Relaxed structures from a DFT study of gaseous BFCl2; name: dichlorofluoroborane

They can include metastable forms and fragments. An ion may have rearranged or come apart. Learned potentials proposed many of the starting structures.

The cation of BFCl2 (1 B, 2 Cl and 1 F atoms, charge +1, doublet), relaxed in ωB97X-D3(BJ):
4
pbc="F F F"
B -0.248 -0.091 -0.013
F -1.438 -0.53 -0.075
Cl 0.89 -0.001 1.324
Cl 0.795 0.622 -1.235

The anion of BFCl2 (1 B, 2 Cl and 1 F atoms, charge -1, doublet), relaxed in ωB97X-D3(BJ):
4
pbc="F F F"
B -0.026 -0.404 -0.099
F -1.4 -0.299 -0.024
Cl 0.765 -0.021 1.568
Cl 0.661 0.723 -1.445
